Relaxed point defects in CsVWO6 (Ima2)

Each is one defect in a periodic cell, named by the atoms that it adds and removes. Nearby atoms may have rearranged, and its site needn't be the most stable one. Unless it was free, the lattice is the bulk crystal's, which may come from another functional.

O in place of one W atom (Cs8O49V8W7, charge +4), loosely relaxed in r2SCAN:
72
Lattice="-7.2046 0 -7.337 7.2046 0 -7.337 -7.2046 -10.0471 0" pbc="T T T"
O -0.57 -0.012 -13.853
O -0.225 -0.89 -12.973
V -1.857 -2.736 -12.677
V -5.364 -7.531 -12.457
O -3.105 -3.875 -12.414
O -4.024 -6.468 -12.264
O -6.711 -6.387 -12.311
O -1.77 -1.927 -11.218
O -5.346 -4.486 -11.085
O -1.772 -5.64 -10.959
O -5.501 -8.187 -10.932
Cs -9.032 -8.783 -10.842
W -3.578 -5.117 -10.784
Cs 1.832 -1.293 -10.789
O -3.153 -3.706 -9.666
O -0.398 -3.641 -9.696
O -4.078 -6.311 -9.564
O 0.543 -6.159 -9.612
O -6.686 -6.273 -9.547
V -1.695 -2.761 -9.014
O -4.165 -8.892 -8.862
V -5.654 -7.469 -8.881
O -2.514 -0.957 -8.804
O -1.045 -0.952 -8.758
O 4.12 -1.312 -8.694
O -6.786 -8.752 -8.531
O -11.126 -8.6 -8.518
O -2.882 -8.734 -8.169
O -4.97 -1.002 -7.948
O 1.534 -7.153 -7.361
O -1.73 -3.22 -7.436
O 1.67 -0.775 -7.437
W 3.433 -0.273 -7.382
W -10.977 -9.991 -7.299
O -8.699 -2.881 -7.307
O -5.391 -6.97 -7.243
Cs -1.701 -6.197 -7.198
Cs -8.978 -6.114 -7.242
Cs 1.759 -3.952 -7.235
Cs -5.374 -3.826 -7.204
W -7.345 -9.925 -7
O -9.041 -9.267 -6.968
O -0.195 -8.849 -6.31
O 4.178 -1.248 -6.077
O -11.841 -9.08 -5.963
O -4.109 -8.898 -5.962
O -0.48 -1.357 -6.026
O -3.096 -1.3 -6.009
O -6.663 -8.87 -5.763
V -5.095 -7.582 -5.441
V -1.949 -2.427 -5.313
O -7.661 -3.827 -5.069
O -6.661 -6.371 -4.98
O -3.081 -3.828 -5.018
O -0.493 -3.821 -5.039
O -3.999 -6.408 -4.944
O -1.836 -1.902 -3.76
W -7.087 -5.156 -3.741
W -0.019 -4.913 -3.707
O -5.342 -4.387 -3.713
Cs 1.932 -1.352 -3.657
Cs -9.069 -8.834 -3.64
O -5.137 -8.201 -3.57
O -1.769 -5.699 -3.593
W -3.501 -4.885 -3.484
O -6.152 -8.659 -2.695
O -0.381 -3.735 -2.36
O -3.033 -3.696 -2.295
O -4.089 -6.134 -2.158
V -5.287 -7.382 -1.632
V -1.478 -2.345 -1.599
O -0.44 -1.113 -1.628

O in place of one W atom (Cs8O49V8W7, charge -2), loosely relaxed in r2SCAN:
72
Lattice="-7.2046 0 -7.337 7.2046 0 -7.337 -7.2046 -10.0471 0" pbc="T T T"
O -7.354 -9.919 -13.817
O -7.119 -8.747 -13.319
O -0.381 -0.77 -12.899
V -1.911 -2.635 -12.655
V -5.23 -7.46 -12.646
O -6.623 -6.286 -12.457
O -3.95 -6.355 -12.374
O -3.141 -3.808 -12.434
O -0.466 -3.681 -12.437
O -5.421 -8.177 -11.147
O -1.765 -5.648 -11.055
O -5.323 -4.391 -11.099
O -1.86 -1.907 -11.144
W -3.523 -5.061 -10.791
Cs 1.891 -1.215 -10.808
Cs -9.11 -8.85 -10.743
O -6.668 -6.302 -9.763
O -0.48 -3.684 -9.774
O -4.046 -6.315 -9.644
O -3.103 -3.768 -9.646
V -5.578 -7.604 -8.93
V -1.624 -2.462 -8.949
O -4.279 -8.844 -8.811
O -3.039 -1.285 -8.757
O -11.362 -8.867 -8.726
O -6.882 -8.724 -8.672
O 4.055 -1.329 -8.721
O -0.431 -1.233 -8.714
O -2.056 -9.156 -7.561
O -5.465 -6.926 -7.41
O -1.69 -3.142 -7.428
O -5.351 -0.962 -7.44
O 1.73 -0.6 -7.359
W -3.817 -0.128 -7.411
W 3.66 -0.039 -7.424
O -9.043 -9.45 -7.316
O 1.79 -6.986 -7.344
Cs -8.942 -6.251 -7.253
Cs 1.768 -3.779 -7.282
O -8.81 -2.967 -7.335
Cs -1.722 -6.217 -7.197
Cs -5.39 -3.914 -7.223
W -7.276 -10.01 -7.109
O -11.491 -8.922 -6.055
O 4.188 -1.21 -6.068
O -4.18 -8.803 -5.997
O -3.102 -1.342 -6.026
O -6.798 -8.724 -5.934
O -0.471 -1.292 -5.94
V -5.243 -7.597 -5.282
V -1.948 -2.494 -5.296
O -4.08 -6.292 -5.064
O -3.074 -3.837 -5.09
O -6.691 -6.223 -5.036
O -0.472 -3.781 -5.041
O -1.751 -5.75 -3.753
O -5.36 -8.156 -3.716
W -7.078 -5.013 -3.696
W 0.063 -4.985 -3.72
O -5.33 -4.302 -3.733
O -1.908 -1.917 -3.74
Cs 1.848 -1.228 -3.585
Cs -9.033 -8.83 -3.515
W -3.506 -5.07 -3.528
O -4.049 -6.314 -2.356
O -0.444 -3.815 -2.373
O -6.654 -6.149 -2.332
O -3.048 -3.831 -2.32
O -0.482 -1.256 -1.661
V -5.546 -7.613 -1.589
V -1.6 -2.43 -1.626
O -6.812 -8.625 -1.523

O in place of one W atom (Cs8O49V8W7, charge -4), loosely relaxed in r2SCAN:
72
Lattice="-7.2046 0 -7.337 7.2046 0 -7.337 -7.2046 -10.0471 0" pbc="T T T"
O -6.891 -8.791 -13.019
V -5.715 -7.714 -12.669
V -1.815 -2.497 -12.583
O -4.039 -6.123 -12.392
O -0.54 -3.81 -12.355
O -3.17 -3.581 -12.284
O -1.599 -1.784 -11.086
O -5.41 -8.088 -11.03
O -1.789 -5.644 -10.996
W -3.624 -5.108 -10.992
W -7.167 -4.945 -10.951
Cs 1.741 -1.174 -11.038
W 0.039 -4.953 -10.899
O -5.396 -4.245 -10.933
Cs -9.107 -8.816 -10.833
O -6.738 -6.264 -9.723
O -4.084 -6.2 -9.642
O -3.062 -3.676 -9.649
O -0.433 -3.738 -9.642
V -5.503 -7.62 -8.974
V -1.921 -2.53 -8.944
O -4.201 -8.783 -8.806
O -2.934 -1.143 -8.778
O -6.8 -8.768 -8.726
O -0.341 -1.329 -8.684
O 4.127 -1.21 -8.687
O -11.183 -8.69 -8.641
O -1.939 -8.935 -7.667
O -5.468 -6.919 -7.44
O -9.342 -3.32 -7.356
O -1.826 -3.099 -7.38
O -7.73 -0.966 -7.374
O -5.101 -0.856 -7.417
W -3.379 -9.829 -7.27
O -8.889 -9.411 -7.301
O 1.662 -6.987 -7.333
Cs -5.422 -3.87 -7.262
O 1.887 -0.553 -7.336
W 0.048 -0.179 -7.317
W -10.855 -9.958 -7.235
Cs -8.947 -6.368 -7.242
Cs -1.734 -6.12 -7.162
Cs 1.815 -3.81 -7.188
O -7.476 -1.816 -6.297
O -6.686 -8.782 -5.964
O -4.041 -8.656 -6.031
O -0.347 -1.318 -5.961
O 4.377 -1.046 -6
O -11.335 -8.741 -5.949
O -2.954 -1.164 -5.922
V -5.56 -7.601 -5.318
V -1.86 -2.443 -5.205
O -4.125 -6.199 -5.112
O 0.496 -6.192 -5.05
O -6.728 -6.29 -5.035
O -3.1 -3.687 -5.048
O -0.482 -3.719 -5.016
O -5.322 -8.156 -3.764
O -1.818 -5.695 -3.779
O -5.402 -4.306 -3.757
W -3.602 -5.149 -3.697
O -1.773 -1.833 -3.663
Cs -9.086 -8.808 -3.503
Cs 1.758 -1.169 -3.36
O -6.677 -6.255 -2.352
O -4.073 -6.254 -2.361
O -3.205 -3.725 -2.409
O -0.636 -3.852 -2.319
O -6.627 -8.81 -1.602
V -5.505 -7.631 -1.574
V -2.051 -2.636 -1.532
O -0.379 -1.725 -1.268

O in place of one W atom (Cs8O49V8W7, charge -6), loosely relaxed in r2SCAN:
72
Lattice="-7.2046 0 -7.337 7.2046 0 -7.337 -7.2046 -10.0471 0" pbc="T T T"
O -7.028 -8.663 -13.111
O -0.327 -1.585 -13.067
V -5.736 -7.752 -12.716
V -1.845 -2.38 -12.627
O -4.031 -6.256 -12.406
O -0.626 -3.881 -12.373
O -3.146 -3.732 -12.322
O -5.529 -8.12 -11.067
W -3.562 -5.155 -11.081
O -5.392 -4.247 -11.007
O -1.85 -1.846 -11.008
O -1.799 -5.734 -10.926
Cs -9.077 -8.86 -10.835
Cs 1.859 -1.106 -10.652
O -6.783 -6.226 -9.747
O -4.165 -6.205 -9.687
O -0.451 -3.707 -9.704
O -3.105 -3.741 -9.63
V -5.525 -7.544 -8.984
V -1.932 -2.589 -9.019
O -4.209 -8.731 -8.816
O -2.946 -1.168 -8.794
O -6.828 -8.708 -8.728
O -11.172 -8.607 -8.662
O -0.394 -1.254 -8.664
O 3.984 -1.264 -8.663
O -5.222 -0.764 -7.79
O -1.917 -9.142 -7.638
O -5.501 -6.864 -7.452
W -10.961 -9.981 -7.383
W -3.448 -9.933 -7.369
Cs -5.234 -3.921 -7.447
O -9.104 -3.146 -7.358
O -1.802 -3.133 -7.425
O -8.974 -9.347 -7.296
O 1.682 -6.926 -7.311
Cs 1.844 -3.747 -7.269
O 1.797 -0.526 -7.336
W -0.046 -0.093 -7.291
Cs -8.888 -6.264 -7.246
Cs -1.748 -6.225 -7.198
O -4.071 -8.643 -6.077
O -3.1 -1.256 -6.083
O -11.488 -8.88 -5.98
O -6.705 -8.724 -5.973
O 4.168 -1.077 -5.974
O -0.451 -1.247 -5.939
O -6.246 -1.969 -5.795
V -5.423 -7.619 -5.307
V -1.973 -2.443 -5.305
O -4.163 -6.211 -5.095
O 0.515 -6.14 -5.092
O -3.126 -3.75 -5.133
O -6.74 -6.299 -4.989
O -0.52 -3.675 -5.036
O -5.285 -8.2 -3.755
O -1.814 -5.709 -3.823
O -5.396 -4.296 -3.773
O -1.971 -1.821 -3.757
W -7.136 -4.926 -3.688
W 0.07 -4.922 -3.704
W -3.556 -5.088 -3.628
Cs -8.965 -8.821 -3.52
Cs 1.767 -1.196 -3.468
O -4.071 -6.25 -2.352
O -0.586 -3.794 -2.365
O -3.184 -3.747 -2.436
O -6.666 -6.196 -2.314
O -6.639 -8.725 -1.599
V -5.548 -7.514 -1.581
V -1.768 -2.484 -1.582
O -0.581 -1.365 -1.517

O in place of one W atom (Cs8O49V8W7, charge +3, atomic moments summing to 0.9 μB), loosely relaxed in r2SCAN:
72
Lattice="-7.2046 0 -7.337 7.2046 0 -7.337 -7.2046 -10.0471 0" pbc="T T T"
O -7.346 -9.786 -13.833
O -7.247 -8.513 -13.202
O -0.063 -0.723 -12.984
V -1.865 -2.738 -12.654
V -5.589 -7.656 -12.48
O -3.111 -3.904 -12.451
O -4.109 -6.497 -12.286
O -6.711 -6.318 -12.282
O -1.815 -1.981 -11.179
O -5.35 -4.469 -11.063
O -1.769 -5.69 -11.008
Cs -9.054 -8.858 -10.869
O -5.571 -8.221 -10.927
W -3.592 -5.273 -10.931
Cs 1.75 -1.321 -10.757
O -3.144 -3.802 -9.711
O -0.415 -3.692 -9.703
O -4.092 -6.374 -9.61
O -6.695 -6.248 -9.528
V -1.786 -2.844 -9.054
O -4.19 -8.906 -8.857
V -5.652 -7.452 -8.876
O -2.509 -1.015 -8.777
O -1.035 -0.994 -8.761
O 4.091 -1.317 -8.68
O -6.781 -8.756 -8.539
O -11.113 -8.624 -8.548
O -2.887 -8.742 -8.194
O -4.964 -1.015 -7.978
O -1.79 -3.256 -7.451
O 1.581 -7.095 -7.413
O 1.677 -0.783 -7.406
W 3.438 -0.257 -7.358
W -10.97 -10.024 -7.3
O -5.396 -6.954 -7.253
Cs 1.722 -3.962 -7.251
O -8.693 -2.862 -7.297
Cs -1.683 -6.251 -7.186
Cs -8.998 -6.12 -7.225
Cs -5.378 -3.81 -7.204
W -7.353 -9.938 -7.033
O -9.051 -9.276 -6.997
O 4.22 -1.212 -6.059
O -11.806 -9.085 -5.976
O -4.14 -8.885 -5.976
O -0.497 -1.359 -6.033
O -3.113 -1.311 -6.015
O -6.686 -8.868 -5.797
V -5.125 -7.563 -5.421
V -1.946 -2.436 -5.318
O -7.659 -3.811 -5.067
O -6.652 -6.355 -5.004
O -3.076 -3.834 -5.026
O -0.486 -3.787 -5.02
O -3.999 -6.409 -4.948
O -1.852 -1.897 -3.768
Cs -9.092 -8.861 -3.667
W -7.075 -5.143 -3.722
W 0.006 -4.864 -3.67
O -5.332 -4.387 -3.728
Cs 1.931 -1.363 -3.656
O -5.167 -8.211 -3.596
O -1.754 -5.683 -3.581
W -3.477 -4.887 -3.484
O -6.168 -8.677 -2.696
O -6.649 -6.18 -2.306
O -3.043 -3.688 -2.289
O -0.383 -3.69 -2.334
O -4.063 -6.151 -2.188
V -5.232 -7.418 -1.643
V -1.496 -2.312 -1.576
O -0.476 -1.067 -1.622

O in place of one W atom (Cs8O49V8W7, charge +1, atomic moments summing to 0.9 μB), loosely relaxed in r2SCAN:
72
Lattice="-7.2046 0 -7.337 7.2046 0 -7.337 -7.2046 -10.0471 0" pbc="T T T"
O -0.724 -0.82 -13.098
O -6.45 -6.306 -12.672
V -5.038 -7.564 -12.584
V -1.834 -2.723 -12.642
O -3.046 -3.946 -12.422
O -0.438 -3.783 -12.354
O -3.723 -6.519 -12.233
O -5.357 -4.506 -11.222
O -5.394 -8.238 -11.108
O -1.852 -1.985 -11.135
W -7.238 -5.082 -10.959
Cs -9.166 -8.863 -10.866
O -1.725 -5.706 -10.854
Cs 1.81 -1.247 -10.903
W -3.606 -5.062 -10.83
W 0.024 -5.077 -10.849
O -6.693 -6.37 -9.828
O -3.137 -3.772 -9.691
O -0.433 -3.717 -9.704
O -4.122 -6.301 -9.623
V -1.737 -2.424 -9.001
V -5.38 -7.666 -8.922
O -3.147 -1.266 -8.802
O -0.539 -1.19 -8.788
O -11.641 -8.908 -8.694
O -6.765 -8.795 -8.746
O -4.093 -8.828 -8.676
O 4.08 -1.288 -8.678
O 0.342 -7.771 -7.633
O -1.766 -3.097 -7.486
O -9.147 -9.356 -7.419
O -5.459 -6.967 -7.426
O -5.506 -1.046 -7.403
O 1.674 -0.696 -7.415
W -7.443 -9.891 -7.289
O -11.856 -6.65 -7.348
O -8.781 -2.96 -7.329
W -3.952 -0.316 -7.336
O -1.848 -9.426 -7.172
Cs -2.103 -6.153 -7.234
Cs -8.848 -6.14 -7.236
Cs -5.49 -3.933 -7.21
Cs 1.748 -3.739 -7.239
W 3.392 -0.193 -7.187
O 6.535 -0.078 -6.838
O 0.382 -7.895 -6.355
O -6.826 -8.732 -6.053
O -3.164 -1.394 -6.101
O -0.544 -1.23 -6.059
O -11.5 -8.989 -6.036
O -4.195 -8.9 -5.989
O 3.927 -1.454 -6.025
V -1.686 -2.502 -5.358
V -5.425 -7.554 -5.209
O -3.073 -3.85 -5.157
O -0.464 -3.76 -5.109
O -4.133 -6.37 -5.049
O -6.724 -6.297 -4.967
O -1.725 -5.773 -3.919
O -1.86 -1.938 -3.822
O -5.499 -8.237 -3.719
W -3.545 -4.916 -3.748
O -5.328 -4.392 -3.706
Cs 1.822 -1.318 -3.598
Cs -8.889 -8.874 -3.36
O -3.858 -6.419 -2.461
O -3.014 -3.852 -2.412
O -0.432 -3.857 -2.402
O -6.514 -6.236 -2.233
O -0.511 -1.268 -1.732
V -1.704 -2.368 -1.603
V -5.025 -7.277 -1.489

O in place of one W atom (Cs8O49V8W7, charge -1, atomic moments summing to 0.8 μB), loosely relaxed in r2SCAN:
72
Lattice="-7.2046 0 -7.337 7.2046 0 -7.337 -7.2046 -10.0471 0" pbc="T T T"
O -7.417 -9.982 -13.803
O -7.211 -8.772 -13.426
O -0.213 -0.804 -12.839
V -1.859 -2.647 -12.661
V -5.214 -7.481 -12.64
O -3.95 -6.361 -12.372
O -6.638 -6.289 -12.423
O -3.126 -3.775 -12.423
O -1.798 -1.874 -11.161
O -5.441 -8.169 -11.136
O -1.766 -5.629 -11.059
O -5.322 -4.405 -11.093
W -3.528 -5.047 -10.785
Cs 1.943 -1.245 -10.788
Cs -9.096 -8.848 -10.735
O -0.476 -3.673 -9.757
O -6.667 -6.274 -9.706
O -4.028 -6.324 -9.644
O -3.098 -3.754 -9.644
V -1.586 -2.469 -8.95
O -4.271 -8.911 -8.865
V -5.601 -7.5 -8.946
O -3.025 -1.262 -8.753
O -11.373 -8.858 -8.716
O -6.785 -8.743 -8.683
O 4.039 -1.402 -8.672
O -0.413 -1.207 -8.694
O -2.32 -8.962 -7.809
O -5.394 -0.963 -7.5
O -5.408 -6.917 -7.404
O -1.676 -3.118 -7.421
W -3.855 -0.153 -7.444
W 3.584 -0.13 -7.411
O -9.037 -9.392 -7.312
O 1.728 -7.021 -7.317
Cs 1.766 -3.839 -7.306
O -8.755 -2.963 -7.311
O 1.761 -0.631 -7.315
Cs -8.954 -6.208 -7.247
Cs -1.733 -6.165 -7.199
Cs -5.384 -3.915 -7.218
W -7.324 -9.986 -7.112
O 4.337 -1.136 -6.072
O -11.54 -8.948 -6.049
O -6.772 -8.706 -5.962
O -3.129 -1.332 -6.04
O -4.177 -8.851 -5.932
O -0.485 -1.254 -5.934
V -5.213 -7.638 -5.257
V -1.983 -2.482 -5.299
O -3.066 -3.839 -5.092
O -0.466 -3.76 -5.052
O -7.644 -3.697 -5.088
O -4.067 -6.313 -5.032
O -6.682 -6.23 -5.023
W 0.039 -4.97 -3.775
O -5.374 -8.161 -3.682
O -1.741 -5.742 -3.742
W -7.078 -5.046 -3.697
O -5.326 -4.314 -3.71
O -1.931 -1.914 -3.744
Cs -9.015 -8.829 -3.553
Cs 1.845 -1.241 -3.596
W -3.523 -5.085 -3.506
O -0.433 -3.805 -2.384
O -4.05 -6.311 -2.32
O -6.668 -6.159 -2.317
O -3.031 -3.841 -2.315
O -0.515 -1.241 -1.683
V -5.581 -7.632 -1.581
V -1.576 -2.46 -1.623
O -6.83 -8.658 -1.522

O in place of one W atom (Cs8O49V8W7, charge -3, atomic moments summing to 0.9 μB), loosely relaxed in r2SCAN:
72
Lattice="-7.2046 0 -7.337 7.2046 0 -7.337 -7.2046 -10.0471 0" pbc="T T T"
O -0.217 -1.643 -13.656
O -6.902 -8.736 -13.048
V -5.707 -7.697 -12.661
V -1.881 -2.541 -12.603
O -4.06 -6.122 -12.365
O -0.55 -3.78 -12.412
O -3.206 -3.584 -12.295
O -1.652 -1.802 -11.126
O -5.442 -8.088 -11.022
O -1.79 -5.637 -11.028
W -3.625 -5.138 -10.946
W -7.161 -4.93 -10.937
W 0.038 -4.947 -10.929
O -5.39 -4.252 -10.894
Cs 1.8 -1.176 -10.948
Cs -9.092 -8.826 -10.839
O -6.743 -6.254 -9.692
O -3.065 -3.688 -9.666
O -0.44 -3.724 -9.688
O -4.07 -6.236 -9.613
V -5.535 -7.637 -8.969
V -1.924 -2.542 -8.938
O -4.209 -8.805 -8.806
O -2.922 -1.149 -8.781
O -6.81 -8.796 -8.718
O -0.351 -1.354 -8.682
O 4.122 -1.25 -8.69
O -11.184 -8.684 -8.629
O -1.912 -9.028 -7.67
O -5.48 -6.953 -7.431
O -9.276 -3.293 -7.357
O -1.842 -3.124 -7.381
O -5.055 -0.894 -7.423
O -7.497 -0.837 -7.374
W -3.403 -9.848 -7.293
O -8.895 -9.428 -7.293
O 1.673 -6.956 -7.337
Cs -5.412 -3.908 -7.266
O 1.87 -0.59 -7.339
W 0.043 -0.213 -7.312
W -10.843 -9.945 -7.237
Cs -8.979 -6.361 -7.244
Cs -1.692 -6.186 -7.179
Cs 1.762 -3.822 -7.18
O -6.698 -8.818 -5.956
O -4.042 -8.678 -6.042
O -0.359 -1.345 -5.953
O 4.368 -1.086 -6.044
O -11.349 -8.743 -5.949
O -2.944 -1.157 -5.891
V -5.582 -7.628 -5.339
V -1.872 -2.422 -5.176
O -6.722 -6.292 -5.059
O -4.101 -6.224 -5.141
O 0.497 -6.161 -5.019
O -3.105 -3.681 -5.009
O -0.489 -3.711 -4.979
O -5.329 -8.154 -3.778
O -5.401 -4.309 -3.797
O -1.822 -5.668 -3.731
W -3.613 -5.18 -3.747
O -1.779 -1.837 -3.62
Cs -9.061 -8.809 -3.51
Cs 1.792 -1.163 -3.394
O -4.093 -6.255 -2.389
O -6.683 -6.229 -2.374
O -3.249 -3.739 -2.355
O -0.613 -3.79 -2.29
O -6.624 -8.774 -1.597
V -5.496 -7.603 -1.575
V -2.095 -2.697 -1.577
O -0.417 -1.505 -1.236

O in place of one W atom (Cs8O49V8W7, charge -5, atomic moments summing to 0.8 μB), loosely relaxed in r2SCAN:
72
Lattice="-7.2046 0 -7.337 7.2046 0 -7.337 -7.2046 -10.0471 0" pbc="T T T"
O -0.406 -1.29 -13.175
O -7.041 -8.581 -13.139
V -5.72 -7.733 -12.716
V -1.969 -2.478 -12.628
O -4.023 -6.255 -12.362
O -0.588 -3.794 -12.402
O -3.191 -3.723 -12.379
O -5.527 -8.141 -11.07
O -1.795 -1.87 -11.078
O -1.778 -5.674 -10.989
W -3.577 -5.192 -10.996
Cs -9.065 -8.881 -10.884
O -5.358 -4.263 -10.949
Cs 1.893 -1.141 -10.59
O -6.742 -6.257 -9.744
O -3.064 -3.732 -9.667
O -0.424 -3.688 -9.725
O -4.092 -6.26 -9.642
V -5.588 -7.581 -8.986
V -1.887 -2.586 -8.985
O -4.237 -8.79 -8.812
O -2.922 -1.187 -8.815
O -6.852 -8.746 -8.718
O -11.196 -8.642 -8.692
O -0.386 -1.284 -8.642
O 4.004 -1.289 -8.642
O -5.195 -0.832 -7.785
O -1.914 -9.145 -7.629
O -5.502 -6.898 -7.46
W -10.959 -9.982 -7.404
W -3.453 -9.917 -7.388
Cs -5.327 -3.899 -7.352
O -1.794 -3.162 -7.415
O -8.99 -9.39 -7.293
O 1.719 -6.908 -7.335
Cs -8.944 -6.269 -7.26
Cs 1.794 -3.768 -7.278
O -9.028 -3.11 -7.335
O 1.785 -0.57 -7.305
Cs -1.735 -6.249 -7.166
W -0.039 -0.116 -7.247
O -4.085 -8.681 -6.065
O -3.118 -1.279 -6.07
O -11.496 -8.886 -6.012
O -6.722 -8.735 -5.986
O 4.196 -1.108 -5.983
O -0.475 -1.27 -5.907
O -6.375 -1.709 -5.765
V -5.426 -7.601 -5.313
V -1.999 -2.43 -5.29
O -4.144 -6.239 -5.096
O 0.56 -6.111 -5.085
O -3.103 -3.783 -5.132
O -6.728 -6.271 -5.03
O -0.503 -3.676 -4.994
O -5.335 -8.182 -3.76
O -1.784 -5.73 -3.798
O -5.372 -4.287 -3.81
W -7.115 -4.903 -3.707
W 0.076 -4.91 -3.701
O -2.005 -1.835 -3.735
W -3.527 -5.1 -3.625
Cs -8.964 -8.81 -3.529
Cs 1.77 -1.184 -3.481
O -4.076 -6.269 -2.376
O -6.667 -6.172 -2.35
O -3.165 -3.781 -2.415
O -0.567 -3.817 -2.332
O -6.668 -8.693 -1.578
V -5.554 -7.507 -1.596
V -1.745 -2.474 -1.578
O -0.562 -1.352 -1.564

O in place of one W atom (Cs8O49V8W7, charge -7, atomic moments summing to 1 μB), loosely relaxed in r2SCAN:
72
Lattice="-7.2046 0 -7.337 7.2046 0 -7.337 -7.2046 -10.0471 0" pbc="T T T"
O -0.302 -1.508 -13.674
O -7.056 -8.498 -13.278
V -5.747 -7.693 -12.738
V -1.607 -2.356 -12.658
O -4.039 -6.282 -12.395
O -3.129 -3.774 -12.323
O -0.202 -1.095 -12.319
O -5.644 -8.183 -11.11
W -3.548 -5.09 -11.147
W -7.143 -4.963 -10.974
W 0.072 -4.954 -10.966
Cs -8.977 -8.965 -10.891
O -1.775 -5.747 -10.937
O -5.367 -4.29 -10.945
O -1.95 -2.042 -10.895
Cs 2.172 -1.159 -10.826
O -6.777 -6.277 -9.748
O -4.149 -6.344 -9.731
O -0.433 -3.782 -9.667
O -3.162 -3.895 -9.524
V -2.011 -2.602 -9.092
V -5.353 -7.497 -9.008
O -4.244 -8.823 -8.848
O -3.033 -1.225 -8.762
O -0.395 -1.233 -8.768
O -11.15 -8.689 -8.682
O -6.826 -8.693 -8.673
O 3.944 -1.346 -8.588
O -1.969 -9.16 -7.712
O -5.276 -0.797 -7.657
O -5.423 -6.837 -7.465
O -1.728 -3.117 -7.465
W -0.041 -0.053 -7.452
O 1.803 -6.886 -7.36
W -10.975 -10.035 -7.305
W -3.453 -9.976 -7.272
O -9 -9.382 -7.293
Cs -8.93 -6.344 -7.309
Cs 1.724 -3.721 -7.294
O -9.093 -3.201 -7.308
O 1.794 -0.554 -7.297
Cs -1.817 -6.202 -7.212
Cs -5.421 -3.735 -7.153
O -4.07 -8.622 -6.095
O -3.134 -1.279 -6.075
O -11.484 -8.863 -5.963
O -6.706 -8.737 -5.95
O -0.464 -1.236 -6.019
O 4.225 -1.019 -5.883
V -5.486 -7.639 -5.321
V -1.814 -2.44 -5.341
O -3.043 -3.752 -5.161
O -4.136 -6.197 -5.109
O 0.559 -6.078 -5.117
O -6.712 -6.301 -5.022
O -7.666 -3.865 -5.035
O -0.434 -3.632 -4.996
O -1.764 -5.702 -3.866
O -5.282 -8.208 -3.763
O -5.355 -4.288 -3.751
O -1.941 -1.778 -3.816
W -3.549 -5.087 -3.7
Cs 1.776 -1.203 -3.463
Cs -8.88 -8.814 -3.449
O -3.132 -3.741 -2.455
O -3.983 -6.265 -2.395
O -6.584 -6.242 -2.355
O -0.58 -3.842 -2.316
O -6.601 -8.717 -1.554
V -5.444 -7.564 -1.591
O -0.633 -1.418 -1.596
V -1.839 -2.527 -1.542

Cs in place of one O atom (Cs9O47V8W8, charge +3), loosely relaxed in r2SCAN:
72
Lattice="-7.2046 0 -7.337 7.2046 0 -7.337 -7.2046 -10.0471 0" pbc="T T T"
W 0.038 -0.098 -14.49
O -6.714 -8.819 -13.346
O -0.424 -1.35 -13.305
V -5.497 -7.331 -12.88
V -1.803 -2.708 -12.579
O -4.229 -6.345 -12.267
O -3.178 -3.838 -12.317
O -5.398 -8.414 -11.193
O -1.784 -1.999 -11.078
O -5.47 -4.401 -11.029
Cs -8.946 -8.861 -10.878
O -1.89 -5.72 -10.919
Cs 1.864 -1.377 -10.867
W -0.089 -5.11 -10.79
W -3.697 -4.971 -10.79
O -6.761 -6.477 -9.986
O -0.503 -3.761 -9.674
V -5.269 -7.917 -9.598
O -4.256 -6.311 -9.571
O -7.736 -3.918 -9.606
O -3.176 -3.75 -9.617
O 0.489 -6.278 -9.536
O -4.007 -8.843 -8.871
V -1.717 -2.334 -8.923
O -11.228 -8.67 -8.653
O -6.57 -8.666 -8.701
O 4.149 -1.283 -8.698
O -3.032 -1.18 -8.728
O -0.408 -1.179 -8.734
O -1.74 -9.433 -7.394
O -8.903 -9.284 -7.394
Cs -6.649 -5.816 -7.395
O -9.022 -3.15 -7.351
O -1.73 -3.039 -7.417
O 1.865 -0.612 -7.433
O -5.321 -0.542 -7.381
O 1.788 -6.925 -7.316
W -7.121 -9.993 -7.223
W -10.692 -9.943 -7.188
Cs -1.85 -6.285 -7.25
Cs -9.886 -6.071 -7.241
Cs 1.614 -3.66 -7.244
Cs -4.803 -3.189 -7.191
W 3.667 -0.006 -7.203
O -4.07 -8.716 -6.09
O -11.218 -8.705 -6.025
O -6.561 -8.72 -6.035
O 4.104 -1.254 -6
O -3.003 -1.174 -5.993
O -0.402 -1.185 -6.022
O 0.41 -6.296 -5.186
V -1.764 -2.553 -5.211
O -4.206 -6.309 -5.1
O -7.77 -3.931 -5.058
O -0.471 -3.755 -5.062
V -5.355 -7.616 -5.022
O -3.096 -3.686 -5.01
O -6.757 -6.558 -4.75
O -1.89 -5.688 -3.819
O -5.48 -4.411 -3.776
O -1.715 -1.916 -3.685
Cs -8.912 -8.883 -3.619
W -0.125 -5.056 -3.589
O -5.249 -8.322 -3.533
W -3.691 -4.984 -3.549
Cs 1.824 -1.329 -3.54
O -4.154 -6.257 -2.372
O -3.146 -3.773 -2.341
V -5.423 -7.677 -1.599
V -1.783 -2.455 -1.533
O -6.675 -8.791 -1.356
O -0.422 -1.343 -1.323
